Relaxed structures: Pnma CaTiO3(001) on Fm-3m K2Se(110)

1 cell of CaTiO3(001) on 1 of K2Se(110), with [100] along [1-10]; the film is strained by +0.2% and −0.8% in the plane and +0.3% along its normal. The learned potential PET-MAD placed the film on the substrate, for up to three pairs of terminations. DFT then relaxed up to 6 Å on each side of the interface, with the rest of the substrate held and the rest of the film rigid, and the same atoms of each slab alone.

The interface (14 Ca, 14 K, 42 O, 7 Se and 14 Ti atoms), relaxed in r2SCAN+rVV10:
91
Lattice="5.3996 0 0 0 7.6361 0 0 0 50.4" pbc="T T F"
K 2.695 1.771 7.224
K 2.695 5.866 7.22
Se 5.392 7.634 7.361
Se 2.693 3.818 9.818
K 5.395 1.921 9.933
K 5.396 5.715 9.938
Se 0 0 12.585
K 2.7 1.909 12.585
K 2.7 5.727 12.585
K 0 1.909 15.285
Se 2.7 3.818 15.285
K 0 5.727 15.285
Se 0 0 17.984
K 2.7 1.909 17.984
K 2.7 5.727 17.984
Se 2.695 3.805 20.628
K 0.003 1.881 20.686
K 5.375 5.7 20.671
K 2.638 5.813 23.246
K 2.791 1.934 23.288
Se 5.241 7.578 23.43
O 2.262 0.025 25.239
O 2.201 3.979 25.165
O 4.069 2.059 25.778
Ca 1.024 1.962 25.971
Ti 3.752 0.128 26.124
Ca 0.981 5.873 26.154
Ti 3.648 3.868 26.254
O 4.031 5.786 26.305
O 0.163 0.286 27.243
O 0.133 3.719 27.234
O 2.9 0.327 27.791
O 2.848 3.637 27.834
O 1.353 5.818 28.445
Ti 1.192 0.105 28.815
Ca 4.114 1.966 28.843
Ti 1.131 3.933 28.828
Ca 3.692 5.849 28.859
O 1.099 2.002 29.21
O 5.024 4.223 29.945
O 5.049 7.432 29.954
O 2.32 4.202 30.424
O 2.342 7.44 30.414
O 3.798 2.007 31.121
Ti 3.891 0.098 31.522
Ti 3.891 3.916 31.522
Ca 0.981 5.825 31.484
Ca 1.4 2.007 31.559
O 3.983 5.825 31.923
O 0.062 0.392 32.647
O 0.062 3.623 32.645
O 2.762 0.393 33.087
O 2.762 3.621 33.087
O 1.284 5.825 33.811
Ti 1.191 0.098 34.212
Ca 4.1 2.007 34.174
Ti 1.191 3.917 34.212
Ca 3.682 5.825 34.249
O 1.098 2.007 34.612
O 5.02 4.211 35.336
O 5.019 7.44 35.337
O 2.32 4.211 35.777
O 2.319 7.44 35.777
O 3.798 2.007 36.501
Ti 3.891 0.098 36.901
Ca 1.4 2.007 36.94
Ti 3.891 3.916 36.902
Ca 0.981 5.825 36.864
O 3.983 5.825 37.302
O 0.062 0.392 38.027
O 0.062 3.623 38.025
O 2.758 0.405 38.466
O 2.757 3.61 38.466
O 1.302 5.825 39.207
Ti 1.261 0.103 39.617
Ca 4.117 2.007 39.552
Ti 1.26 3.917 39.616
Ca 3.699 5.828 39.588
O 1.046 2.008 39.987
O 4.929 4.165 40.625
O 4.931 7.486 40.628
O 2.266 4.122 41.176
O 2.267 7.533 41.176
O 3.725 2.01 42.237
Ti 4.16 0.051 42.255
Ca 1.374 2.011 42.27
Ti 4.159 3.967 42.253
Ca 1.339 5.829 42.48
O 3.706 5.828 42.707
O 0.247 0.164 43.185
O 0.246 3.855 43.185

The strained slab of Pnma CaTiO3(001) alone (14 Ca, 42 O and 14 Ti atoms), relaxed in r2SCAN+rVV10:
70
Lattice="5.3996 0 0 0 7.6361 0 0 0 32" pbc="T T F"
O 2.167 0.031 7.027
O 2.167 3.975 7.027
O 4.106 2.002 7.519
Ca 1.074 2.003 7.733
Ca 1.033 5.82 7.949
Ti 3.65 0.142 7.962
Ti 3.65 3.862 7.962
O 4.072 5.82 7.987
O 0.14 0.288 9.027
O 0.14 3.717 9.027
O 2.874 0.343 9.588
O 2.874 3.662 9.587
O 1.36 5.82 10.229
Ti 1.141 0.089 10.6
Ca 4.109 2.002 10.624
Ti 1.141 3.915 10.6
Ca 3.681 5.82 10.66
O 1.101 2.002 10.996
O 5.036 4.22 11.732
O 5.036 7.421 11.733
O 2.334 4.204 12.198
O 2.334 7.437 12.198
O 3.794 2.002 12.906
Ti 3.886 0.093 13.306
Ca 1.395 2.002 13.344
Ti 3.886 3.911 13.307
Ca 0.977 5.82 13.269
O 3.979 5.82 13.707
O 0.057 0.387 14.432
O 0.058 3.618 14.43
O 2.758 0.388 14.872
O 2.757 3.616 14.871
O 1.28 5.82 15.596
Ti 1.187 0.092 15.996
Ca 4.096 2.002 15.959
Ti 1.187 3.912 15.997
Ca 3.677 5.82 16.034
O 1.093 2.002 16.397
O 5.016 4.206 17.12
O 5.014 7.434 17.121
O 2.316 4.206 17.562
O 2.315 7.434 17.562
O 3.794 2.002 18.285
Ca 0.977 5.82 18.649
Ti 3.886 0.093 18.686
Ca 1.395 2.002 18.724
Ti 3.886 3.911 18.687
O 3.979 5.82 19.087
O 0.057 0.387 19.812
O 0.058 3.618 19.81
O 2.753 0.4 20.25
O 2.753 3.604 20.25
O 1.298 5.82 20.991
Ca 4.113 2.002 21.336
Ti 1.256 0.098 21.402
Ti 1.256 3.912 21.401
Ca 3.695 5.822 21.372
O 1.042 2.002 21.772
O 4.925 4.159 22.41
O 4.926 7.48 22.413
O 2.262 4.117 22.961
O 2.262 7.528 22.961
Ti 4.155 0.046 24.039
O 3.72 2.004 24.021
Ti 4.154 3.962 24.038
Ca 1.369 2.006 24.055
Ca 1.335 5.823 24.265
O 3.701 5.823 24.492
O 0.242 0.159 24.97
O 0.241 3.849 24.97
